Relaxed crystal structures

CoPd2F6 (P42/mnm), relaxed in r2SCAN+U:
{"group": "P4_2/mnm", "cell": {"a": 4.908, "c": 9.9}, "sites": [["Co", "2a", 0, 0, 0], ["Pd", "4e", 0, 0, 0.3341], ["F", "4f", 0.2912, 0.2912, 0], ["F", "8j", 0.3103, 0.3103, 0.3406]]}

RbCuCoF6 (P1), relaxed in r2SCAN+U:
{"group": "P1", "cell": {"a": 6.987, "b": 7.182, "c": 7.23, "alpha": 92.02, "beta": 117.82, "gamma": 117.9}, "sites": [["Rb", "1a", 0, 0, 0], ["Rb", "1a", 0.4971, 0.7371, 0.269], ["Cu", "1a", 0.206, 0.3422, 0.6152], ["Cu", "1a", 0.7032, 0.342, 0.6155], ["Co", "1a", 0.2043, 0.8409, 0.6156], ["Co", "1a", 0.7036, 0.3413, 0.1152], ["F", "1a", 0.0697, 0.032, 0.5244], ["F", "1a", 0.335, 0.6499, 0.7019], ["F", "1a", 0.4436, 0.028, 0.9269], ["F", "1a", 0.4476, 0.4116, 0.5321], ["F", "1a", 0.4508, 0.9882, 0.5508], ["F", "1a", 0.4559, 0.4069, 0.9802], ["F", "1a", 0.5793, 0.2514, 0.3103], ["F", "1a", 0.8246, 0.4286, 0.9192], ["F", "1a", 0.9409, 0.2668, 0.2505], ["F", "1a", 0.9519, 0.6958, 0.6754], ["F", "1a", 0.9556, 0.2714, 0.6885], ["F", "1a", 0.9561, 0.653, 0.3029]]}

Na2CuCoF7 (C2/c), relaxed in r2SCAN+U:
{"group": "I2/a", "cell": {"a": 10.28, "b": 7.425, "c": 7.096, "beta": 90.24}, "sites": [["Na", "4a", 0, 0, 0], ["Na", "4d", 0.25, 0.25, 0.25], ["Co", "4b", 0, 0.5, 0], ["Cu", "4c", 0.25, 0.75, 0.25], ["F", "4e", 0.25, 0.8419, 0], ["F", "8f", 0.0922, 0.2686, 0.0006], ["F", "8f", 0.1272, 0.5657, 0.1967], ["F", "8f", 0.1057, 0.5554, -0.207]]}

CoMnF6 (P-1), relaxed in r2SCAN+U:
{"group": "P-1", "cell": {"a": 4.939, "b": 5.257, "c": 7.34, "alpha": 84.92, "beta": 88.94, "gamma": 89.87}, "sites": [["Co", "1a", 0, 0, 0], ["Co", "1b", 0, 0, 0.5], ["Mn", "1e", 0.5, 0.5, 0], ["Mn", "1h", 0.5, 0.5, 0.5], ["F", "2i", 0.1127, 0.9947, 0.2623], ["F", "2i", 0.1901, 0.6735, 0.5634], ["F", "2i", 0.2041, 0.3303, 0.9309], ["F", "2i", 0.3262, 0.1909, 0.5575], ["F", "2i", 0.3347, 0.8023, 0.9335], ["F", "2i", 0.3572, 0.5022, 0.2285]]}

Na2AgCoF7 (C2/c), relaxed in r2SCAN+U:
{"group": "I2/a", "cell": {"a": 10.359, "b": 7.738, "c": 7.381, "beta": 89.69}, "sites": [["Na", "4a", 0, 0, 0], ["Na", "4d", 0.25, 0.25, 0.25], ["Co", "4b", 0, 0.5, 0], ["Ag", "4c", 0.25, 0.75, 0.25], ["F", "4e", 0.25, 0.885, 0], ["F", "8f", 0.0743, 0.2666, -0.0078], ["F", "8f", 0.1508, 0.5397, 0.1513], ["F", "8f", 0.0855, 0.5334, -0.2182]]}

CsNiCoF6 (Imma), relaxed in r2SCAN+U:
{"group": "Imma", "cell": {"a": 7.275, "b": 7.313, "c": 10.235}, "sites": [["Cs", "4e", 0, 0.25, 0.6197], ["Ni", "4c", 0.25, 0.25, 0.25], ["Co", "4a", 0, 0, 0], ["F", "4e", 0, 0.25, 0.3226], ["F", "4e", 0, 0.25, 0.9305], ["F", "16j", 0.1895, 0.0528, 0.1212]]}

SrCuCoF7 (C2/c), relaxed in r2SCAN+U:
{"group": "I2/a", "cell": {"a": 10.257, "b": 7.271, "c": 7.417, "beta": 90.39}, "sites": [["Sr", "4d", 0.25, 0.25, 0.25], ["Co", "4b", 0, 0.5, 0], ["Cu", "4c", 0.25, 0.75, 0.25], ["F", "4e", 0.25, 0.8356, 0], ["F", "8f", 0.0941, 0.2625, 0], ["F", "8f", 0.1322, 0.559, 0.188], ["F", "8f", 0.1109, 0.5519, -0.193]]}

Na2CuCoF6 (P21/c), relaxed in HSE06:
{"group": "P2_1/c", "cell": {"a": 7.653, "b": 5.438, "c": 5.728, "beta": 89.08}, "sites": [["Na", "4e", 0.2465, 0.9848, 0.064], ["Cu", "2c", 0, 0, 0.5], ["Co", "2d", 0.5, 0, 0.5], ["F", "4e", 0.2464, 0.1063, 0.4617], ["F", "4e", 0.4451, 0.7, 0.2973], ["F", "4e", 0.0535, 0.7128, 0.3307]]}

LiCoF4 (P21/c), relaxed in r2SCAN:
{"group": "P2_1/c", "cell": {"a": 5.424, "b": 4.651, "c": 5.567, "beta": 114.75}, "sites": [["Co", "2a", 0, 0, 0], ["Li", "2d", 0.5, 0, 0.5], ["F", "4e", -0.1463, 0.2908, 0.1615], ["F", "4e", 0.3256, 0.1861, 0.1317]]}

CaCuCoF7 (C2/c), relaxed in HSE06:
{"group": "I2/a", "cell": {"a": 10.172, "b": 7.419, "c": 7.21, "beta": 92.18}, "sites": [["Ca", "4d", 0.25, 0.25, 0.25], ["Co", "4b", 0, 0.5, 0], ["Cu", "4c", 0.25, 0.75, 0.25], ["F", "4e", 0.25, 0.8355, 0], ["F", "8f", 0.1049, 0.2662, -0.0091], ["F", "8f", 0.1472, 0.5425, 0.1784], ["F", "8f", 0.0927, 0.5554, -0.2009]]}
